Relaxed crystal structures

Ag2MgGeS4 (Pmn21), relaxed in r2SCAN:
{"group": "Pmn2_1", "cell": {"a": 7.688, "b": 7.071, "c": 6.581}, "sites": [["Ag", "4b", 0.2413, 0.1739, 0], ["Mg", "2a", 0, 0.3541, 0.4787], ["Ge", "2a", 0, 0.6713, 0.9849], ["S", "2a", 0, 0.3825, 0.8528], ["S", "2a", 0, 0.6659, 0.3224], ["S", "4b", 0.2366, 0.8291, 0.8824]]}

BaAu2GeS4 (C2221), relaxed in r2SCAN:
{"group": "C222_1", "cell": {"a": 6.471, "b": 11.12, "c": 11.097}, "sites": [["Au", "8c", 0.4793, 0.0925, 0.0931], ["Ba", "4b", 0, 0.2728, 0.25], ["Ge", "4a", 0.9791, 0, 0], ["S", "8c", 0.1806, 0.165, 1.0001], ["S", "8c", 0.7832, 0.0097, 0.1676]]}

BaAu2SiS4 (C2221), relaxed in r2SCAN:
{"group": "C222_1", "cell": {"a": 6.35, "b": 11.051, "c": 11.146}, "sites": [["Au", "8c", 0.4746, 0.0919, 0.0927], ["Ba", "4b", 0, 0.2681, 0.25], ["Si", "4a", 0.9746, 0, 0], ["S", "8c", 0.1673, 0.1603, 0.9984], ["S", "8c", 0.7863, 0.0046, 0.1609]]}

BaAu2SnS4 (Pban), relaxed in r2SCAN:
{"group": "Pban", "origin": 1, "cell": {"a": 8.05, "b": 8.239, "c": 6.602}, "sites": [["Au", "4h", 0.3192, 0, 0.5], ["Ba", "2a", 0, 0, 0], ["Sn", "2b", 0.5, 0, 0], ["S", "8m", 0.3199, 0.1644, 0.2157]]}

BaAu2SiS4 (P422), relaxed in r2SCAN:
{"group": "P422", "cell": {"a": 7.802, "c": 6.408}, "sites": [["Au", "4n", 0.3137, 0, 0.5], ["Ba", "1a", 0, 0, 0], ["Ba", "1d", 0.5, 0.5, 0.5], ["Si", "2e", 0.5, 0, 0], ["S", "8p", 0.3445, 0.1625, 0.198]]}

RaAu2SnS4 (Pban), relaxed in r2SCAN:
{"group": "Pban", "origin": 1, "cell": {"a": 8.276, "b": 8.402, "c": 6.569}, "sites": [["Au", "4h", 0.3236, 0, 0.5], ["Ra", "2a", 0, 0, 0], ["Sn", "2b", 0.5, 0, 0], ["S", "8m", 0.3254, 0.1625, 0.2159]]}

MgAu2GeS4 (P-42c), relaxed in r2SCAN:
{"group": "P-42c", "cell": {"a": 6.116, "c": 12.635}, "sites": [["Au", "4m", 0, 0.5, 0.1296], ["Mg", "2e", 0, 0, 0], ["Ge", "2a", 0, 0, 0.25], ["S", "8n", 0.216, 0.1911, 0.1387]]}

Ag2MgSiSe4 (I-4), relaxed in HSEsol:
{"group": "I-4", "cell": {"a": 5.907, "c": 11.209}, "sites": [["Ag", "2a", 0, 0, 0], ["Ag", "2c", 0, 0.5, 0.25], ["Mg", "2d", 0, 0.5, 0.75], ["Si", "2b", 0, 0, 0.5], ["Se", "8g", 0.2811, 0.2736, 0.1163]]}

BaAu2GeS4 (Pban), relaxed in r2SCAN:
{"group": "Pban", "origin": 1, "cell": {"a": 7.966, "b": 8.22, "c": 6.487}, "sites": [["Au", "4h", 0.3213, 0, 0.5], ["Ba", "2a", 0, 0, 0], ["Ge", "2b", 0.5, 0, 0], ["S", "8m", 0.3337, 0.1548, 0.2027]]}
